Relaxed structures from a DFT study of WCl5 adsorbed on bare Ge(100), with buckled dimers (p(2×2))

They can include metastable forms and reference structures, such as a clean host or a free molecule. Learned potentials proposed many of the starting structures, and made any amorphous part.

A slab (Cl5Ge56H16W, net moment 1 μB), relaxed in r2SCAN+rVV10 with the first 32 atoms held:
78
Lattice="11.3135 0 0 0 11.3135 0 0 0 31" pbc="T T F"
H 3.683 0.842 5.007
H 9.322 0.855 5
H 4.815 1.974 5.007
H 10.459 1.992 5
H 0.855 3.665 5
H 6.498 3.683 5.007
H 1.992 4.802 5
H 7.63 4.815 5.007
H 3.665 6.511 5
H 9.34 6.498 5.007
H 4.802 7.649 5
H 10.472 7.63 5.007
H 0.842 9.34 5.007
H 6.511 9.322 5
H 1.974 10.472 5.007
H 7.649 10.459 5
Ge 2.828 0 5.938
Ge 8.485 0 5.938
Ge 0 2.828 5.938
Ge 5.657 2.828 5.938
Ge 2.828 5.657 5.938
Ge 8.485 5.657 5.938
Ge 0 8.485 5.938
Ge 5.657 8.485 5.938
Ge 1.414 1.414 7.353
Ge 7.071 1.414 7.353
Ge 4.243 4.243 7.353
Ge 9.899 4.243 7.353
Ge 1.414 7.071 7.353
Ge 7.071 7.071 7.353
Ge 4.243 9.899 7.353
Ge 9.899 9.899 7.353
Ge 11.295 0.036 8.761
Ge 8.526 2.793 8.778
Ge 2.789 2.857 8.757
Ge 0.01 5.638 8.759
Ge 5.667 5.654 8.773
Ge 2.862 8.454 8.765
Ge 8.439 8.523 8.751
Ge 5.662 11.305 8.761
Ge 4.224 1.431 10.093
Ge 7.114 4.228 10.136
Ge 9.857 7.068 10.058
Ge 1.425 9.913 10.07
Ge 4.266 7.05 10.242
Ge 7.061 9.927 10.244
Ge 9.923 1.418 10.292
Ge 1.384 4.225 10.25
Ge 11.255 8.525 11.374
Ge 2.815 0.019 11.488
Ge 5.642 2.828 11.497
Ge 8.536 5.645 11.537
Ge 8.479 0.001 11.729
Ge 2.849 5.609 11.672
Ge 5.699 8.454 11.696
Ge 0.007 2.843 11.799
Ge 1.315 7.131 12.806
Ge 9.842 9.708 13.015
Ge 4.195 9.908 13
Ge 1.596 1.442 13.112
Ge 7.105 1.571 13.078
Ge 4.206 4.092 13.096
Ge 7.256 7.12 13.083
Ge 9.797 4.271 13.174
Ge 6.364 4.976 13.846
Ge 4.959 0.735 13.926
Ge 0.555 10.69 13.995
Ge 10.696 6.42 14.138
Ge 2.257 8.927 14.143
Ge 8.03 3.284 14.698
Ge 8.884 8.136 14.742
Ge 3.252 2.418 14.757
Cl 0.595 6.515 16.239
Cl 0.434 10.318 16.341
Cl 3.846 6.887 16.454
W 2.235 8.441 16.709
Cl 3.77 10.089 17.06
Cl 1.198 8.504 18.729

A slab (Cl5Ge56H16W, net moment 1 μB), relaxed in r2SCAN+rVV10 with the first 32 atoms held:
78
Lattice="11.3135 0 0 0 11.3135 0 0 0 31" pbc="T T F"
H 3.683 0.842 5.007
H 9.322 0.855 5
H 4.815 1.974 5.007
H 10.459 1.992 5
H 0.855 3.665 5
H 6.498 3.683 5.007
H 1.992 4.802 5
H 7.63 4.815 5.007
H 3.665 6.511 5
H 9.34 6.498 5.007
H 4.802 7.649 5
H 10.472 7.63 5.007
H 0.842 9.34 5.007
H 6.511 9.322 5
H 1.974 10.472 5.007
H 7.649 10.459 5
Ge 2.828 0 5.938
Ge 8.485 0 5.938
Ge 0 2.828 5.938
Ge 5.657 2.828 5.938
Ge 2.828 5.657 5.938
Ge 8.485 5.657 5.938
Ge 0 8.485 5.938
Ge 5.657 8.485 5.938
Ge 1.414 1.414 7.353
Ge 7.071 1.414 7.353
Ge 4.243 4.243 7.353
Ge 9.899 4.243 7.353
Ge 1.414 7.071 7.353
Ge 7.071 7.071 7.353
Ge 4.243 9.899 7.353
Ge 9.899 9.899 7.353
Ge 2.806 2.851 8.746
Ge 11.308 0.006 8.766
Ge 8.503 2.797 8.759
Ge 5.651 5.662 8.766
Ge 11.311 5.659 8.767
Ge 2.86 8.467 8.759
Ge 8.437 8.533 8.763
Ge 5.684 11.286 8.757
Ge 4.245 1.412 10.066
Ge 7.067 4.208 10.122
Ge 9.862 7.108 10.104
Ge 1.449 9.903 10.122
Ge 9.879 1.379 10.23
Ge 1.411 4.245 10.211
Ge 4.277 7.091 10.23
Ge 7.057 9.913 10.286
Ge 2.9 0.005 11.501
Ge 5.652 2.757 11.501
Ge 8.464 5.659 11.499
Ge 11.311 8.507 11.499
Ge 11.278 2.836 11.618
Ge 2.82 5.692 11.618
Ge 8.484 0.004 11.752
Ge 5.653 8.486 11.752
Ge 1.4 1.352 12.933
Ge 4.304 4.257 12.933
Ge 9.785 4.2 13.014
Ge 1.457 7.186 13.014
Ge 7.101 1.558 13.11
Ge 7.226 7.121 13.115
Ge 9.85 9.744 13.115
Ge 4.099 9.869 13.11
Ge 10.645 6.325 13.817
Ge 6.445 4.949 13.924
Ge 0.708 10.525 13.925
Ge 3.095 2.562 14.194
Ge 5.249 0.407 14.313
Ge 8.157 3.229 14.675
Ge 8.957 8.013 14.708
Ge 2.428 8.812 14.674
Cl 2.231 3.425 16.201
W 4.043 1.612 16.306
Cl 2.328 0.034 16.385
Cl 5.623 3.326 16.386
Cl 5.8 11.169 16.556
Cl 3.899 1.755 18.627

A slab (Cl5Ge56H16W, net moment 1 μB), relaxed in r2SCAN+rVV10 with the first 32 atoms held:
78
Lattice="11.3135 0 0 0 11.3135 0 0 0 31" pbc="T T F"
H 3.683 0.842 5.007
H 9.322 0.855 5
H 4.815 1.974 5.007
H 10.459 1.992 5
H 0.855 3.665 5
H 6.498 3.683 5.007
H 1.992 4.802 5
H 7.63 4.815 5.007
H 3.665 6.511 5
H 9.34 6.498 5.007
H 4.802 7.649 5
H 10.472 7.63 5.007
H 0.842 9.34 5.007
H 6.511 9.322 5
H 1.974 10.472 5.007
H 7.649 10.459 5
Ge 2.828 0 5.938
Ge 8.485 0 5.938
Ge 0 2.828 5.938
Ge 5.657 2.828 5.938
Ge 2.828 5.657 5.938
Ge 8.485 5.657 5.938
Ge 0 8.485 5.938
Ge 5.657 8.485 5.938
Ge 1.414 1.414 7.353
Ge 7.071 1.414 7.353
Ge 4.243 4.243 7.353
Ge 9.899 4.243 7.353
Ge 1.414 7.071 7.353
Ge 7.071 7.071 7.353
Ge 4.243 9.899 7.353
Ge 9.899 9.899 7.353
Ge 11.295 0.035 8.761
Ge 8.526 2.793 8.778
Ge 2.789 2.856 8.757
Ge 0.01 5.637 8.76
Ge 5.667 5.654 8.773
Ge 2.862 8.453 8.765
Ge 8.439 8.523 8.751
Ge 5.663 11.305 8.761
Ge 4.225 1.431 10.093
Ge 7.114 4.227 10.136
Ge 9.856 7.067 10.059
Ge 1.426 9.913 10.07
Ge 4.267 7.049 10.242
Ge 7.062 9.927 10.245
Ge 9.923 1.417 10.292
Ge 1.384 4.225 10.25
Ge 11.255 8.524 11.376
Ge 2.815 0.018 11.488
Ge 5.641 2.827 11.499
Ge 8.535 5.644 11.538
Ge 8.48 0 11.729
Ge 2.85 5.607 11.672
Ge 5.7 8.454 11.696
Ge 0.007 2.843 11.799
Ge 1.317 7.129 12.806
Ge 9.842 9.707 13.016
Ge 4.197 9.909 12.998
Ge 1.597 1.442 13.112
Ge 7.107 1.571 13.079
Ge 4.207 4.092 13.098
Ge 7.255 7.119 13.084
Ge 9.797 4.27 13.175
Ge 6.363 4.976 13.848
Ge 4.961 0.734 13.927
Ge 0.556 10.691 13.995
Ge 10.696 6.419 14.135
Ge 2.258 8.928 14.14
Ge 8.03 3.284 14.699
Ge 8.884 8.135 14.743
Ge 3.252 2.417 14.757
Cl 0.593 6.518 16.241
Cl 0.439 10.311 16.341
Cl 3.844 6.876 16.436
W 2.24 8.434 16.705
Cl 3.782 10.077 17.053
Cl 1.217 8.505 18.731
